Relaxed structures from a DFT study of Ni(dmap) adsorbed on Si-terminated NiSi2(111)

They can include metastable forms and reference structures, such as a clean host or a free molecule. Learned potentials proposed many of the starting structures, and made any amorphous part.

A slab (C5H12NNi37OSi72), relaxed in rev-vdW-DF2 with the first 54 atoms held:
128
Lattice="11.5344 0 0 -5.7672 9.9891 0 0 0 30" pbc="T T F"
Si 0 2.22 6
Si 3.845 2.22 6
Si 7.69 2.22 6
Si -1.922 5.55 6
Si 1.922 5.55 6
Si 5.767 5.55 6
Si -3.845 8.879 6
Si 0 8.879 6
Si 3.845 8.879 6
Ni 1.922 1.11 6.785
Ni 5.767 1.11 6.785
Ni 9.612 1.11 6.785
Ni 0 4.44 6.785
Ni 3.845 4.44 6.785
Ni 7.69 4.44 6.785
Ni -1.922 7.769 6.785
Ni 1.922 7.769 6.785
Ni 5.767 7.769 6.785
Si 0 0 7.57
Si 3.845 0 7.57
Si 7.69 0 7.57
Si -1.922 3.33 7.57
Si 1.922 3.33 7.57
Si 5.767 3.33 7.57
Si -3.845 6.659 7.57
Si 0 6.659 7.57
Si 3.845 6.659 7.57
Si 1.922 1.11 9.139
Si 5.767 1.11 9.139
Si 9.612 1.11 9.139
Si 0 4.44 9.139
Si 3.845 4.44 9.139
Si 7.69 4.44 9.139
Si -1.922 7.769 9.139
Si 1.922 7.769 9.139
Si 5.767 7.769 9.139
Ni 0 0 9.924
Ni 3.845 0 9.924
Ni 7.69 0 9.924
Ni -1.922 3.33 9.924
Ni 1.922 3.33 9.924
Ni 5.767 3.33 9.924
Ni -3.845 6.659 9.924
Ni 0 6.659 9.924
Ni 3.845 6.659 9.924
Si 0 2.22 10.709
Si 3.845 2.22 10.709
Si 7.69 2.22 10.709
Si -1.922 5.55 10.709
Si 1.922 5.55 10.709
Si 5.767 5.55 10.709
Si -3.845 8.879 10.709
Si 0 8.879 10.709
Si 3.845 8.879 10.709
Si -1.899 3.316 12.27
Si 1.966 3.316 12.265
Si 5.801 3.315 12.279
Si -3.815 6.637 12.279
Si 0.032 6.642 12.274
Si 3.872 6.644 12.277
Si -5.733 9.959 12.265
Si -1.882 9.966 12.277
Si 1.953 9.97 12.274
Ni 0.036 2.2 13
Ni 3.883 2.201 13.066
Ni 7.724 2.198 13.066
Ni -1.885 5.529 13.066
Ni 1.953 5.525 13.075
Ni 5.794 5.534 13.075
Ni -3.809 8.854 13.065
Ni 0.039 8.856 13.068
Ni 3.881 8.867 13.072
Si 1.964 1.086 13.831
Si 7.729 4.416 13.846
Si 5.811 1.087 13.86
Si 9.647 1.1 13.869
Si 0.028 4.415 13.871
Si 3.88 4.418 13.877
Si -1.88 7.742 13.858
Si 1.96 7.749 13.856
Si 5.802 7.75 13.874
Si 0.072 2.179 15.275
Si 3.919 2.194 15.448
Si -3.785 8.828 15.444
Si 7.761 2.196 15.479
Si -1.865 5.497 15.477
Si 1.97 5.506 15.458
Si 5.814 5.519 15.458
Si 0.068 8.84 15.455
Si 3.904 8.861 15.456
Ni 2 1.065 16.119
Ni 7.735 4.411 16.121
Ni 5.833 1.069 16.162
Ni 9.679 1.092 16.168
Ni 0.052 4.39 16.175
Ni 3.9 4.406 16.202
Ni -1.855 7.73 16.161
Ni 1.985 7.734 16.161
Ni 5.821 7.736 16.198
Si 2.007 3.303 16.914
Si 5.839 3.293 16.909
Si -3.782 6.62 16.898
Si 0.06 6.612 16.908
Si 3.896 6.629 16.89
Si -5.7 9.924 16.909
Si -1.856 9.949 16.871
Si 1.996 9.966 16.912
Si -1.898 3.329 17.148
Ni 0.095 2.153 17.511
O 9.078 3.61 18.698
H 0.235 4.243 19.526
H 9.634 1.236 19.648
N 0.015 2.156 19.586
H -1.532 5.976 19.629
H 1.731 0.915 19.666
H 11.017 0.131 19.825
H 2.065 2.661 19.789
C -1.859 3.858 19.969
C 10.626 1.12 20.101
C 1.376 1.861 20.094
C -0.374 3.508 20.075
C -2.065 5.324 20.338
H -3.135 5.57 20.294
H 9.113 3.231 20.686
H 10.55 1.183 21.203
H 1.364 1.792 21.199
H -0.116 3.584 21.151
H -1.696 5.53 21.355

A slab (C5H12NNi37OSi72), relaxed in rev-vdW-DF2 with the first 54 atoms held:
128
Lattice="11.5344 0 0 -5.7672 9.9891 0 0 0 30" pbc="T T F"
Si 0 2.22 6
Si 3.845 2.22 6
Si 7.69 2.22 6
Si -1.922 5.55 6
Si 1.922 5.55 6
Si 5.767 5.55 6
Si -3.845 8.879 6
Si 0 8.879 6
Si 3.845 8.879 6
Ni 1.922 1.11 6.785
Ni 5.767 1.11 6.785
Ni 9.612 1.11 6.785
Ni 0 4.44 6.785
Ni 3.845 4.44 6.785
Ni 7.69 4.44 6.785
Ni -1.922 7.769 6.785
Ni 1.922 7.769 6.785
Ni 5.767 7.769 6.785
Si 0 0 7.57
Si 3.845 0 7.57
Si 7.69 0 7.57
Si -1.922 3.33 7.57
Si 1.922 3.33 7.57
Si 5.767 3.33 7.57
Si -3.845 6.659 7.57
Si 0 6.659 7.57
Si 3.845 6.659 7.57
Si 1.922 1.11 9.139
Si 5.767 1.11 9.139
Si 9.612 1.11 9.139
Si 0 4.44 9.139
Si 3.845 4.44 9.139
Si 7.69 4.44 9.139
Si -1.922 7.769 9.139
Si 1.922 7.769 9.139
Si 5.767 7.769 9.139
Ni 0 0 9.924
Ni 3.845 0 9.924
Ni 7.69 0 9.924
Ni -1.922 3.33 9.924
Ni 1.922 3.33 9.924
Ni 5.767 3.33 9.924
Ni -3.845 6.659 9.924
Ni 0 6.659 9.924
Ni 3.845 6.659 9.924
Si 0 2.22 10.709
Si 3.845 2.22 10.709
Si 7.69 2.22 10.709
Si -1.922 5.55 10.709
Si 1.922 5.55 10.709
Si 5.767 5.55 10.709
Si -3.845 8.879 10.709
Si 0 8.879 10.709
Si 3.845 8.879 10.709
Si -1.88 3.316 12.266
Si 1.956 3.315 12.279
Si 5.792 3.315 12.27
Si -3.814 6.642 12.273
Si 0.025 6.646 12.276
Si 3.874 6.638 12.278
Si -5.727 9.966 12.277
Si -1.892 9.971 12.274
Si 1.956 9.96 12.266
Ni 7.725 2.2 13.005
Ni 0.039 2.201 13.064
Ni 3.881 2.198 13.069
Ni -1.894 5.526 13.074
Ni 1.946 5.537 13.071
Ni 5.804 5.53 13.067
Ni -3.806 8.856 13.068
Ni 0.035 8.868 13.074
Ni 3.88 8.854 13.065
Si 9.654 1.086 13.83
Si 3.881 4.419 13.834
Si 1.967 1.086 13.859
Si 5.803 1.101 13.873
Si 0.033 4.419 13.873
Si 7.717 4.415 13.871
Si -1.886 7.749 13.857
Si 5.809 7.743 13.86
Si 1.957 7.752 13.873
Si 7.766 2.177 15.287
Si 0.079 2.193 15.443
Si 3.908 8.825 15.445
Si 3.918 2.198 15.482
Si -1.878 5.511 15.457
Si 1.964 5.527 15.453
Si 5.823 5.498 15.475
Si -3.776 8.841 15.456
Si 0.057 8.863 15.456
Ni 9.694 1.062 16.12
Ni 3.88 4.417 16.103
Ni 1.992 1.07 16.163
Ni 5.839 1.097 16.177
Ni 0.053 4.409 16.196
Ni 7.74 4.388 16.175
Ni -1.861 7.736 16.164
Ni 1.975 7.742 16.197
Ni 5.837 7.73 16.164
Si -1.836 3.3 16.89
Si 1.992 3.297 16.905
Si -3.786 6.609 16.915
Si 0.053 6.63 16.891
Si 3.907 6.62 16.902
Si 1.986 9.933 16.897
Si -5.697 9.95 16.873
Si -1.849 9.966 16.915
Si 5.792 3.325 17.111
Ni 7.804 2.162 17.539
O 5.21 3.661 18.648
N 7.892 2.146 19.649
H 6.795 4.576 19.612
H 9.194 0.475 19.66
H 9.926 2.717 19.745
H 7.458 0.076 19.809
C 5.994 3.844 19.83
H 8.784 4.081 19.772
C 8.242 0.782 20.113
H 5.871 1.721 20.071
C 8.957 3.059 20.131
C 6.6 2.518 20.289
H 4.587 5.33 20.505
C 5.065 4.419 20.89
H 4.275 3.695 21.138
H 8.338 0.767 21.216
H 8.986 3.057 21.238
H 6.762 2.546 21.386
H 5.621 4.668 21.806

A slab (C5H12NNi37OSi72), relaxed in rev-vdW-DF2 with the first 54 atoms held:
128
Lattice="11.5344 0 0 -5.7672 9.9891 0 0 0 30" pbc="T T F"
Si 0 2.22 6
Si 3.845 2.22 6
Si 7.69 2.22 6
Si -1.922 5.55 6
Si 1.922 5.55 6
Si 5.767 5.55 6
Si -3.845 8.879 6
Si 0 8.879 6
Si 3.845 8.879 6
Ni 1.922 1.11 6.785
Ni 5.767 1.11 6.785
Ni 9.612 1.11 6.785
Ni 0 4.44 6.785
Ni 3.845 4.44 6.785
Ni 7.69 4.44 6.785
Ni -1.922 7.769 6.785
Ni 1.922 7.769 6.785
Ni 5.767 7.769 6.785
Si 0 0 7.57
Si 3.845 0 7.57
Si 7.69 0 7.57
Si -1.922 3.33 7.57
Si 1.922 3.33 7.57
Si 5.767 3.33 7.57
Si -3.845 6.659 7.57
Si 0 6.659 7.57
Si 3.845 6.659 7.57
Si 1.922 1.11 9.139
Si 5.767 1.11 9.139
Si 9.612 1.11 9.139
Si 0 4.44 9.139
Si 3.845 4.44 9.139
Si 7.69 4.44 9.139
Si -1.922 7.769 9.139
Si 1.922 7.769 9.139
Si 5.767 7.769 9.139
Ni 0 0 9.924
Ni 3.845 0 9.924
Ni 7.69 0 9.924
Ni -1.922 3.33 9.924
Ni 1.922 3.33 9.924
Ni 5.767 3.33 9.924
Ni -3.845 6.659 9.924
Ni 0 6.659 9.924
Ni 3.845 6.659 9.924
Si 0 2.22 10.709
Si 3.845 2.22 10.709
Si 7.69 2.22 10.709
Si -1.922 5.55 10.709
Si 1.922 5.55 10.709
Si 5.767 5.55 10.709
Si -3.845 8.879 10.709
Si 0 8.879 10.709
Si 3.845 8.879 10.709
Si -1.882 3.306 12.278
Si 1.954 3.311 12.275
Si 5.801 3.299 12.265
Si -3.802 6.645 12.265
Si 0.034 6.645 12.279
Si 3.868 6.646 12.27
Si -5.735 9.971 12.274
Si -1.895 9.973 12.276
Si 1.952 9.968 12.278
Ni 5.803 5.529 13.001
Ni 0.039 2.197 13.067
Ni 3.882 2.205 13.072
Ni 7.724 2.194 13.066
Ni -1.884 5.532 13.065
Ni 1.958 5.528 13.068
Ni -3.814 8.854 13.074
Ni 0.026 8.865 13.076
Ni 3.881 8.859 13.066
Si 7.732 4.415 13.831
Si 1.96 7.747 13.842
Si 1.96 1.089 13.856
Si 5.802 1.091 13.878
Si 9.654 1.085 13.857
Si 0.043 4.416 13.858
Si 3.881 4.426 13.864
Si -1.889 7.748 13.878
Si 5.796 7.744 13.866
Si 5.842 5.505 15.277
Si 7.747 2.168 15.448
Si -1.848 5.526 15.447
Si 0.07 2.182 15.454
Si 3.905 2.2 15.457
Si 1.991 5.525 15.477
Si -3.801 8.835 15.459
Si 3.899 8.832 15.473
Si 0.044 8.854 15.46
Ni 7.77 4.393 16.12
Ni 1.962 7.745 16.116
Ni 1.985 1.073 16.162
Ni 5.821 1.079 16.204
Ni 9.68 1.074 16.159
Ni 0.067 4.401 16.161
Ni 3.914 4.42 16.162
Ni -1.87 7.738 16.203
Ni 5.813 7.717 16.169
Si -1.853 3.291 16.869
Si 1.996 3.305 16.913
Si 5.836 3.263 16.927
Si -3.759 6.633 16.918
Si 0.069 6.625 16.909
Si -5.709 9.94 16.909
Si 1.988 9.948 16.908
Si -1.872 9.96 16.891
Si 3.872 6.638 17.083
Ni 5.88 5.476 17.516
O 3.381 6.846 18.675
H 4.27 8.59 19.329
N 5.75 5.567 19.59
H 6.266 7.583 19.595
H 3.761 4.831 19.716
C 4.082 7.56 19.693
H 7.34 4.178 19.756
H 7.841 5.89 19.779
H 5.043 3.597 19.871
C 5.477 6.959 20.04
C 4.748 4.62 20.14
C 7.079 5.179 20.125
H 2.208 8.114 20.601
C 3.154 7.641 20.898
H 5.599 6.996 21.141
H 4.712 4.708 21.243
H 7.059 5.174 21.231
H 2.933 6.639 21.294
H 3.613 8.242 21.697
